Relaxed structures from a DFT study of interstitial C at the Σ7 (321)[-111] symmetric tilt grain boundary in CsCl-type NiAl

They can include metastable forms and reference structures, such as a clean host or a free molecule. Learned potentials proposed many of the starting structures, and made any amorphous part.

A slab (Al102CNi102), relaxed in r2SCAN with the first 30 atoms held:
205
Lattice="8.267 -6.1864 0 6.6136 6.1864 0 0 0 38.38" pbc="T T F"
Al 2.469 1.008 17.353
Al 7.429 1.008 17.353
Al 12.389 1.008 17.353
Ni 3.372 -1.266 17.664
Ni 8.333 -1.266 17.664
Ni 13.293 -1.266 17.664
Al 5.861 -1.213 17.665
Al 10.822 -1.213 17.665
Al 7.515 4.973 17.665
Ni 8.164 -5.253 17.869
Ni 4.858 0.933 17.869
Ni 9.818 0.933 17.869
Al 9.157 -3.253 18.703
Ni 6.627 -3.219 18.742
Al 5.85 2.933 18.703
Al 10.81 2.933 18.703
Ni 3.32 2.967 18.742
Ni 8.281 2.967 18.742
Ni 4.914 -1.077 19.807
Ni 9.875 -1.077 19.807
Al 2.439 -1.022 19.806
Al 7.399 -1.022 19.806
Al 12.36 -1.022 19.806
Ni 6.568 5.109 19.807
Al 7.417 -4.951 20.29
Al 4.11 1.235 20.29
Al 9.071 1.235 20.29
Ni 1.628 1.28 20.394
Ni 6.588 1.28 20.394
Ni 11.548 1.28 20.394
Al 2.548 0.942 6.488
Al 7.508 0.942 6.488
Al 12.468 0.942 6.488
Ni 8.289 -5.304 6.647
Ni 4.982 0.882 6.647
Ni 9.943 0.882 6.647
Al 5.89 -1.258 7.115
Al 10.85 -1.258 7.115
Al 7.543 4.928 7.115
Ni 3.405 -1.18 7.312
Ni 8.365 -1.18 7.312
Ni 13.325 -1.18 7.312
Al 9.191 -3.423 7.821
Al 5.884 2.764 7.821
Al 10.844 2.764 7.821
Ni 6.742 -3.414 7.938
Ni 3.435 2.772 7.938
Ni 8.395 2.772 7.938
Al 4.21 0.54 8.792
Al 9.17 0.54 8.791
Al 14.13 0.54 8.792
Ni 1.721 0.552 8.776
Ni 6.681 0.552 8.776
Ni 11.642 0.552 8.776
Al 2.572 -1.678 9.488
Ni 5.061 -1.709 9.464
Al 7.533 -1.678 9.488
Ni 10.021 -1.709 9.464
Al 12.493 -1.678 9.488
Ni 6.714 4.478 9.464
Al 5.897 -3.881 10.235
Al 2.59 2.306 10.235
Al 7.55 2.306 10.235
Ni 8.392 -3.88 10.258
Ni 5.085 2.307 10.258
Ni 10.045 2.307 10.258
Al 0.908 0.079 11.031
Ni 3.386 0.08 11.032
Al 5.869 0.079 11.031
Ni 8.346 0.08 11.032
Al 10.829 0.079 11.031
Ni 13.306 0.08 11.032
Al 4.229 -2.115 11.799
Ni 6.706 -2.13 11.773
Al 9.189 -2.115 11.799
Ni 11.666 -2.13 11.773
Al 5.883 4.072 11.799
Ni 8.359 4.057 11.773
Ni 10 -4.317 12.544
Ni 6.693 1.87 12.544
Ni 11.653 1.87 12.544
Al 7.528 -4.331 12.554
Al 4.221 1.856 12.554
Al 9.181 1.856 12.554
Al 2.592 -0.361 13.29
Al 7.552 -0.361 13.29
Al 12.513 -0.36 13.29
Ni 5.08 -0.337 13.336
Ni 10.04 -0.337 13.335
Ni 6.733 5.85 13.335
Al 5.885 -2.558 14.078
Ni 8.365 -2.602 14.127
Al 10.845 -2.558 14.078
Ni 5.058 3.584 14.127
Al 7.538 3.628 14.078
Ni 10.018 3.584 14.127
Ni 6.634 -4.76 14.834
Ni 3.327 1.426 14.834
Ni 8.288 1.426 14.834
Al 9.157 -4.796 14.897
Al 5.85 1.39 14.897
Al 10.81 1.39 14.897
Ni 1.854 -0.791 15.54
Ni 6.815 -0.791 15.539
Ni 11.775 -0.791 15.539
Al 4.277 -0.73 15.575
Al 9.237 -0.73 15.575
Al 5.93 5.456 15.575
Ni 5.026 -3.039 16.346
Ni 9.987 -3.038 16.346
Ni 6.68 3.148 16.346
Al 7.508 -3.149 16.428
Al 4.202 3.037 16.428
Al 9.162 3.037 16.428
Al 4.007 -2.751 21.327
Ni 6.444 -2.78 21.264
Al 8.966 -2.751 21.327
Ni 11.403 -2.783 21.258
Al 5.66 3.438 21.326
Ni 8.097 3.409 21.26
Al 0.785 -0.499 21.994
Ni 3.28 -0.477 21.963
Al 5.745 -0.502 21.991
Ni 8.239 -0.479 21.969
Al 10.704 -0.504 21.993
Ni 13.202 -0.475 21.97
Ni 8.153 -4.514 22.733
Ni 4.842 1.671 22.717
Al 7.34 1.67 22.749
Ni 9.805 1.67 22.727
Al 2.379 1.668 22.754
Al 12.302 1.668 22.756
Ni 4.886 -2.286 23.544
Al 7.353 -2.29 23.517
Ni 9.846 -2.292 23.543
Al 12.308 -2.29 23.508
Ni 6.542 3.909 23.54
Al 9.004 3.898 23.512
Ni 1.595 -0.087 24.296
Al 4.059 -0.078 24.285
Ni 6.547 -0.086 24.285
Al 9.021 -0.085 24.294
Ni 11.513 -0.09 24.289
Al 13.985 -0.075 24.305
Al 5.692 2.121 25.02
Al 10.653 2.113 25.032
Ni 6.529 -4.061 25.064
Al 9.003 -4.073 25.051
Ni 3.215 2.117 25.057
Ni 8.175 2.12 25.05
Ni 3.243 -1.851 25.799
Ni 8.189 -1.861 25.817
Al 10.665 -1.854 25.833
Al 5.716 -1.843 25.823
Ni 4.876 4.331 25.793
Al 7.369 4.347 25.833
Ni 8.183 -5.82 26.643
Al 2.4 0.359 26.608
Ni 4.885 0.362 26.578
Al 7.363 0.354 26.581
Ni 9.831 0.358 26.604
Al 12.318 0.367 26.589
Ni 4.839 -3.593 27.308
Al 4.026 2.566 27.332
Ni 6.503 2.555 27.293
Al 8.991 2.572 27.332
Al 7.336 -3.624 27.363
Ni 9.802 -3.633 27.358
Al 4.047 -1.379 28.128
Ni 6.528 -1.392 28.125
Al 9.007 -1.412 28.134
Ni 11.495 -1.376 28.121
Al 5.69 4.765 28.085
Ni 8.203 4.8 28.152
Ni 3.243 0.812 28.933
Al 5.698 0.802 28.872
Ni 8.191 0.758 28.897
Al 10.657 0.829 28.872
Ni 13.154 0.77 28.921
Al 9.012 -5.396 28.979
Al 7.335 2.955 29.541
Al 5.671 -3.164 29.57
Ni 8.148 -3.171 29.631
Al 10.645 -3.124 29.588
Ni 4.842 3.021 29.59
Ni 9.794 3.055 29.602
Ni 4.893 -0.93 30.447
Ni 9.838 -0.902 30.424
Ni 6.377 4.984 30.413
Al 7.338 -0.938 30.532
Al 12.251 -0.94 30.531
Al 2.412 -0.922 30.566
Ni 6.546 1.285 31.061
Ni 11.501 1.314 31.054
Al 7.354 -4.962 31.297
C 0.728 -0.001 31.321
Al 4.106 1.233 31.281
Al 9.022 1.239 31.256
Ni 1.714 1.484 31.271
Ni 6.457 -2.819 31.721
Ni 8.064 3.356 31.713
Ni 11.424 -2.769 31.768
Al 4.006 -2.76 31.898
Al 8.967 -2.634 31.921
Al 5.607 3.311 31.968
